Relaxed structures from a DFT study of AlH2F adsorbed on Ir(111)

They can include metastable forms and reference structures, such as a clean host or a free molecule. Learned potentials proposed many of the starting structures, and made any amorphous part.

A slab (AlFH2Ir96), relaxed in rev-vdW-DF2 with the first 64 atoms held:
100
Lattice="10.9144 0 0 -5.4572 9.4522 0 0 0 27.5" pbc="T T F"
Ir 1.364 0.788 6
Ir 4.093 0.788 6
Ir 6.822 0.788 6
Ir 9.55 0.788 6
Ir 0 3.151 6
Ir 2.729 3.151 6
Ir 5.457 3.151 6
Ir 8.186 3.151 6
Ir -1.364 5.514 6
Ir 1.364 5.514 6
Ir 4.093 5.514 6
Ir 6.822 5.514 6
Ir -2.729 7.877 6
Ir 0 7.877 6
Ir 2.729 7.877 6
Ir 5.457 7.877 6
Ir 0 0 8.228
Ir 2.729 0 8.228
Ir 5.457 0 8.228
Ir 8.186 0 8.228
Ir -1.364 2.363 8.228
Ir 1.364 2.363 8.228
Ir 4.093 2.363 8.228
Ir 6.822 2.363 8.228
Ir -2.729 4.726 8.228
Ir 0 4.726 8.228
Ir 2.729 4.726 8.228
Ir 5.457 4.726 8.228
Ir -4.093 7.089 8.228
Ir -1.364 7.089 8.228
Ir 1.364 7.089 8.228
Ir 4.093 7.089 8.228
Ir 0 1.575 10.456
Ir 2.729 1.575 10.456
Ir 5.457 1.575 10.456
Ir 8.186 1.575 10.456
Ir -1.364 3.938 10.456
Ir 1.364 3.938 10.456
Ir 4.093 3.938 10.456
Ir 6.822 3.938 10.456
Ir -2.729 6.301 10.456
Ir 0 6.301 10.456
Ir 2.729 6.301 10.456
Ir 5.457 6.301 10.456
Ir -4.093 8.665 10.456
Ir -1.364 8.665 10.456
Ir 1.364 8.665 10.456
Ir 4.093 8.665 10.456
Ir 1.364 0.788 12.684
Ir 4.093 0.788 12.684
Ir 6.822 0.788 12.684
Ir 9.55 0.788 12.684
Ir 0 3.151 12.684
Ir 2.729 3.151 12.684
Ir 5.457 3.151 12.684
Ir 8.186 3.151 12.684
Ir -1.364 5.514 12.684
Ir 1.364 5.514 12.684
Ir 4.093 5.514 12.684
Ir 6.822 5.514 12.684
Ir -2.729 7.877 12.684
Ir 0 7.877 12.684
Ir 2.729 7.877 12.684
Ir 5.457 7.877 12.684
Ir 0.015 0.006 14.892
Ir 1.381 2.347 14.915
Ir 4.088 2.34 14.918
Ir -1.352 2.358 14.904
Ir 6.817 2.354 14.902
Ir -2.721 4.736 14.9
Ir 0.007 4.726 14.906
Ir 2.736 4.718 14.892
Ir 5.46 4.723 14.902
Ir -4.073 7.095 14.895
Ir -1.363 7.106 14.913
Ir 1.366 7.091 14.893
Ir 4.101 7.089 14.893
Ir -0.016 9.447 14.914
Ir 2.73 9.448 14.904
Ir -2.725 9.451 14.935
Ir -0.015 1.575 17.081
Ir 5.505 1.587 17.078
Ir 8.201 1.573 17.079
Ir -1.355 3.934 17.08
Ir 6.84 3.934 17.08
Ir 1.37 3.956 17.073
Ir 4.122 3.958 17.074
Ir -2.723 6.274 17.078
Ir 0.028 6.273 17.075
Ir 2.748 6.297 17.075
Ir 5.468 6.295 17.078
Ir -4.149 8.625 17.12
Ir 1.41 8.662 17.077
Ir 4.105 8.654 17.075
Ir 2.739 1.645 17.221
Ir -1.28 8.618 17.222
H 2.78 1.979 18.811
H -0.96 8.477 18.808
Al -2.822 9.374 19.034
F -2.845 9.359 20.687

A slab (AlFH2Ir96), relaxed in rev-vdW-DF2 with the first 64 atoms held:
100
Lattice="10.9144 0 0 -5.4572 9.4522 0 0 0 27.5" pbc="T T F"
Ir 1.364 0.788 6
Ir 4.093 0.788 6
Ir 6.822 0.788 6
Ir 9.55 0.788 6
Ir 0 3.151 6
Ir 2.729 3.151 6
Ir 5.457 3.151 6
Ir 8.186 3.151 6
Ir -1.364 5.514 6
Ir 1.364 5.514 6
Ir 4.093 5.514 6
Ir 6.822 5.514 6
Ir -2.729 7.877 6
Ir 0 7.877 6
Ir 2.729 7.877 6
Ir 5.457 7.877 6
Ir 0 0 8.228
Ir 2.729 0 8.228
Ir 5.457 0 8.228
Ir 8.186 0 8.228
Ir -1.364 2.363 8.228
Ir 1.364 2.363 8.228
Ir 4.093 2.363 8.228
Ir 6.822 2.363 8.228
Ir -2.729 4.726 8.228
Ir 0 4.726 8.228
Ir 2.729 4.726 8.228
Ir 5.457 4.726 8.228
Ir -4.093 7.089 8.228
Ir -1.364 7.089 8.228
Ir 1.364 7.089 8.228
Ir 4.093 7.089 8.228
Ir 0 1.575 10.456
Ir 2.729 1.575 10.456
Ir 5.457 1.575 10.456
Ir 8.186 1.575 10.456
Ir -1.364 3.938 10.456
Ir 1.364 3.938 10.456
Ir 4.093 3.938 10.456
Ir 6.822 3.938 10.456
Ir -2.729 6.301 10.456
Ir 0 6.301 10.456
Ir 2.729 6.301 10.456
Ir 5.457 6.301 10.456
Ir -4.093 8.665 10.456
Ir -1.364 8.665 10.456
Ir 1.364 8.665 10.456
Ir 4.093 8.665 10.456
Ir 1.364 0.788 12.684
Ir 4.093 0.788 12.684
Ir 6.822 0.788 12.684
Ir 9.55 0.788 12.684
Ir 0 3.151 12.684
Ir 2.729 3.151 12.684
Ir 5.457 3.151 12.684
Ir 8.186 3.151 12.684
Ir -1.364 5.514 12.684
Ir 1.364 5.514 12.684
Ir 4.093 5.514 12.684
Ir 6.822 5.514 12.684
Ir -2.729 7.877 12.684
Ir 0 7.877 12.684
Ir 2.729 7.877 12.684
Ir 5.457 7.877 12.684
Ir 0.004 -0.001 14.896
Ir 2.739 0.013 14.915
Ir 5.458 0.002 14.888
Ir 8.187 -0.001 14.896
Ir 1.385 2.362 14.917
Ir 4.108 2.369 14.933
Ir 6.82 2.366 14.888
Ir 9.549 2.361 14.9
Ir 0.007 4.725 14.901
Ir 2.74 4.716 14.911
Ir 5.451 4.712 14.915
Ir 8.179 4.719 14.903
Ir -1.361 7.093 14.897
Ir 1.371 7.088 14.909
Ir 4.096 7.08 14.896
Ir 6.821 7.081 14.898
Ir 5.504 1.541 17.123
Ir -0.005 1.567 17.078
Ir 2.7 1.553 17.107
Ir 8.195 1.569 17.081
Ir -1.357 3.934 17.08
Ir 1.344 3.946 17.077
Ir 6.853 3.936 17.083
Ir -2.716 6.297 17.079
Ir 0.004 6.3 17.081
Ir 2.727 6.32 17.077
Ir 5.476 6.316 17.075
Ir -1.348 8.645 17.076
Ir -4.089 8.651 17.078
Ir 1.375 8.664 17.081
Ir 4.105 8.662 17.077
Ir 4.093 3.977 17.224
H 3.959 4.321 18.807
Al 4.519 2.413 19.254
F 2.964 1.671 19.485
H 5.292 2.707 20.603

A slab (AlFH2Ir96), relaxed in rev-vdW-DF2 with the first 64 atoms held:
100
Lattice="10.9144 0 0 -5.4572 9.4522 0 0 0 27.5" pbc="T T F"
Ir 1.364 0.788 6
Ir 4.093 0.788 6
Ir 6.822 0.788 6
Ir 9.55 0.788 6
Ir 0 3.151 6
Ir 2.729 3.151 6
Ir 5.457 3.151 6
Ir 8.186 3.151 6
Ir -1.364 5.514 6
Ir 1.364 5.514 6
Ir 4.093 5.514 6
Ir 6.822 5.514 6
Ir -2.729 7.877 6
Ir 0 7.877 6
Ir 2.729 7.877 6
Ir 5.457 7.877 6
Ir 0 0 8.228
Ir 2.729 0 8.228
Ir 5.457 0 8.228
Ir 8.186 0 8.228
Ir -1.364 2.363 8.228
Ir 1.364 2.363 8.228
Ir 4.093 2.363 8.228
Ir 6.822 2.363 8.228
Ir -2.729 4.726 8.228
Ir 0 4.726 8.228
Ir 2.729 4.726 8.228
Ir 5.457 4.726 8.228
Ir -4.093 7.089 8.228
Ir -1.364 7.089 8.228
Ir 1.364 7.089 8.228
Ir 4.093 7.089 8.228
Ir 0 1.575 10.456
Ir 2.729 1.575 10.456
Ir 5.457 1.575 10.456
Ir 8.186 1.575 10.456
Ir -1.364 3.938 10.456
Ir 1.364 3.938 10.456
Ir 4.093 3.938 10.456
Ir 6.822 3.938 10.456
Ir -2.729 6.301 10.456
Ir 0 6.301 10.456
Ir 2.729 6.301 10.456
Ir 5.457 6.301 10.456
Ir -4.093 8.665 10.456
Ir -1.364 8.665 10.456
Ir 1.364 8.665 10.456
Ir 4.093 8.665 10.456
Ir 1.364 0.788 12.684
Ir 4.093 0.788 12.684
Ir 6.822 0.788 12.684
Ir 9.55 0.788 12.684
Ir 0 3.151 12.684
Ir 2.729 3.151 12.684
Ir 5.457 3.151 12.684
Ir 8.186 3.151 12.684
Ir -1.364 5.514 12.684
Ir 1.364 5.514 12.684
Ir 4.093 5.514 12.684
Ir 6.822 5.514 12.684
Ir -2.729 7.877 12.684
Ir 0 7.877 12.684
Ir 2.729 7.877 12.684
Ir 5.457 7.877 12.684
Ir 0.004 0.01 14.903
Ir 2.724 0.005 14.901
Ir 8.197 0.006 14.898
Ir -1.348 2.368 14.935
Ir 1.351 2.362 14.923
Ir 4.086 2.359 14.899
Ir 6.837 2.362 14.899
Ir -2.718 4.718 14.904
Ir -0.002 4.703 14.925
Ir 2.732 4.72 14.876
Ir 5.462 4.72 14.904
Ir -4.09 7.088 14.908
Ir -1.357 7.074 14.901
Ir 1.361 7.074 14.899
Ir 4.094 7.09 14.903
Ir 0.002 9.448 14.894
Ir 8.155 1.546 17.077
Ir 2.766 1.559 17.087
Ir 5.464 1.563 17.074
Ir 4.1 3.932 17.074
Ir 6.801 3.929 17.075
Ir 1.42 3.952 17.12
Ir -2.731 6.312 17.074
Ir 0.012 6.32 17.084
Ir 2.738 6.288 17.075
Ir 5.457 6.292 17.08
Ir -4.074 8.636 17.076
Ir 4.089 8.636 17.073
Ir -1.353 8.657 17.078
Ir 1.371 8.653 17.078
Ir 0.011 1.509 17.228
Ir -1.411 3.961 17.235
H -0.035 1.153 18.813
H -1.756 4.086 18.817
Al 0.128 3.219 19.064
F 0.154 3.232 20.717

A slab (AlFH2Ir96), relaxed in rev-vdW-DF2 with the first 64 atoms held:
100
Lattice="10.9144 0 0 -5.4572 9.4522 0 0 0 27.5" pbc="T T F"
Ir 1.364 0.788 6
Ir 4.093 0.788 6
Ir 6.822 0.788 6
Ir 9.55 0.788 6
Ir 0 3.151 6
Ir 2.729 3.151 6
Ir 5.457 3.151 6
Ir 8.186 3.151 6
Ir -1.364 5.514 6
Ir 1.364 5.514 6
Ir 4.093 5.514 6
Ir 6.822 5.514 6
Ir -2.729 7.877 6
Ir 0 7.877 6
Ir 2.729 7.877 6
Ir 5.457 7.877 6
Ir 0 0 8.228
Ir 2.729 0 8.228
Ir 5.457 0 8.228
Ir 8.186 0 8.228
Ir -1.364 2.363 8.228
Ir 1.364 2.363 8.228
Ir 4.093 2.363 8.228
Ir 6.822 2.363 8.228
Ir -2.729 4.726 8.228
Ir 0 4.726 8.228
Ir 2.729 4.726 8.228
Ir 5.457 4.726 8.228
Ir -4.093 7.089 8.228
Ir -1.364 7.089 8.228
Ir 1.364 7.089 8.228
Ir 4.093 7.089 8.228
Ir 0 1.575 10.456
Ir 2.729 1.575 10.456
Ir 5.457 1.575 10.456
Ir 8.186 1.575 10.456
Ir -1.364 3.938 10.456
Ir 1.364 3.938 10.456
Ir 4.093 3.938 10.456
Ir 6.822 3.938 10.456
Ir -2.729 6.301 10.456
Ir 0 6.301 10.456
Ir 2.729 6.301 10.456
Ir 5.457 6.301 10.456
Ir -4.093 8.665 10.456
Ir -1.364 8.665 10.456
Ir 1.364 8.665 10.456
Ir 4.093 8.665 10.456
Ir 1.364 0.788 12.684
Ir 4.093 0.788 12.684
Ir 6.822 0.788 12.684
Ir 9.55 0.788 12.684
Ir 0 3.151 12.684
Ir 2.729 3.151 12.684
Ir 5.457 3.151 12.684
Ir 8.186 3.151 12.684
Ir -1.364 5.514 12.684
Ir 1.364 5.514 12.684
Ir 4.093 5.514 12.684
Ir 6.822 5.514 12.684
Ir -2.729 7.877 12.684
Ir 0 7.877 12.684
Ir 2.729 7.877 12.684
Ir 5.457 7.877 12.684
Ir -1.359 2.361 14.905
Ir 1.367 2.354 14.893
Ir 4.094 2.362 14.903
Ir 6.823 2.373 14.901
Ir 0.002 4.725 14.892
Ir 2.738 4.728 14.893
Ir 5.471 4.744 14.917
Ir 8.18 4.732 14.89
Ir -4.088 7.086 14.938
Ir -1.372 7.091 14.89
Ir 1.369 7.085 14.905
Ir 4.117 7.088 14.915
Ir -5.444 9.433 14.914
Ir -2.737 9.431 14.917
Ir -0.008 9.446 14.901
Ir 2.739 9.446 14.905
Ir -0.004 1.598 17.075
Ir 2.749 1.59 17.074
Ir 5.469 1.569 17.078
Ir 8.189 1.573 17.079
Ir -1.351 3.93 17.079
Ir 1.375 3.932 17.073
Ir 4.09 3.914 17.074
Ir 6.841 3.909 17.081
Ir -2.644 6.253 17.124
Ir 0.014 6.294 17.079
Ir 2.708 6.294 17.075
Ir -1.329 8.662 17.081
Ir 1.368 8.663 17.079
Ir 4.066 8.68 17.08
Ir 5.4 6.264 17.217
Ir -4.089 8.732 17.218
H 5.095 6.131 18.808
H -4.133 9.066 18.808
Al -3.96 7.015 19.034
F -3.939 7.004 20.686

A slab (AlFH2Ir96), relaxed in rev-vdW-DF2 with the first 64 atoms held:
100
Lattice="10.9144 0 0 -5.4572 9.4522 0 0 0 27.5" pbc="T T F"
Ir 1.364 0.788 6
Ir 4.093 0.788 6
Ir 6.822 0.788 6
Ir 9.55 0.788 6
Ir 0 3.151 6
Ir 2.729 3.151 6
Ir 5.457 3.151 6
Ir 8.186 3.151 6
Ir -1.364 5.514 6
Ir 1.364 5.514 6
Ir 4.093 5.514 6
Ir 6.822 5.514 6
Ir -2.729 7.877 6
Ir 0 7.877 6
Ir 2.729 7.877 6
Ir 5.457 7.877 6
Ir 0 0 8.228
Ir 2.729 0 8.228
Ir 5.457 0 8.228
Ir 8.186 0 8.228
Ir -1.364 2.363 8.228
Ir 1.364 2.363 8.228
Ir 4.093 2.363 8.228
Ir 6.822 2.363 8.228
Ir -2.729 4.726 8.228
Ir 0 4.726 8.228
Ir 2.729 4.726 8.228
Ir 5.457 4.726 8.228
Ir -4.093 7.089 8.228
Ir -1.364 7.089 8.228
Ir 1.364 7.089 8.228
Ir 4.093 7.089 8.228
Ir 0 1.575 10.456
Ir 2.729 1.575 10.456
Ir 5.457 1.575 10.456
Ir 8.186 1.575 10.456
Ir -1.364 3.938 10.456
Ir 1.364 3.938 10.456
Ir 4.093 3.938 10.456
Ir 6.822 3.938 10.456
Ir -2.729 6.301 10.456
Ir 0 6.301 10.456
Ir 2.729 6.301 10.456
Ir 5.457 6.301 10.456
Ir -4.093 8.665 10.456
Ir -1.364 8.665 10.456
Ir 1.364 8.665 10.456
Ir 4.093 8.665 10.456
Ir 1.364 0.788 12.684
Ir 4.093 0.788 12.684
Ir 6.822 0.788 12.684
Ir 9.55 0.788 12.684
Ir 0 3.151 12.684
Ir 2.729 3.151 12.684
Ir 5.457 3.151 12.684
Ir 8.186 3.151 12.684
Ir -1.364 5.514 12.684
Ir 1.364 5.514 12.684
Ir 4.093 5.514 12.684
Ir 6.822 5.514 12.684
Ir -2.729 7.877 12.684
Ir 0 7.877 12.684
Ir 2.729 7.877 12.684
Ir 5.457 7.877 12.684
Ir 0.002 0.01 14.901
Ir 8.187 -0.001 14.902
Ir -1.351 2.381 14.916
Ir 1.359 2.369 14.89
Ir 4.095 2.362 14.892
Ir 6.831 2.365 14.893
Ir -2.705 4.725 14.914
Ir 0.006 4.723 14.937
Ir 2.721 4.728 14.89
Ir 5.462 4.722 14.905
Ir -4.082 7.083 14.905
Ir -1.351 7.069 14.914
Ir 1.356 7.068 14.917
Ir 4.085 7.083 14.901
Ir -2.723 9.45 14.905
Ir 0.003 9.443 14.893
Ir 0.02 1.546 17.081
Ir 2.742 1.567 17.079
Ir 5.468 1.569 17.073
Ir 8.183 1.55 17.074
Ir 1.449 3.89 17.124
Ir 4.106 3.931 17.078
Ir 6.8 3.931 17.075
Ir -2.756 6.317 17.079
Ir 2.764 6.299 17.081
Ir 5.461 6.299 17.079
Ir -4.089 8.662 17.079
Ir -1.368 8.687 17.075
Ir 1.384 8.68 17.074
Ir 4.105 8.658 17.078
Ir -1.422 3.9 17.216
Ir 0.004 6.37 17.216
H -1.731 3.771 18.807
H -0.038 6.702 18.807
Al 0.13 4.651 19.032
F 0.152 4.639 20.685
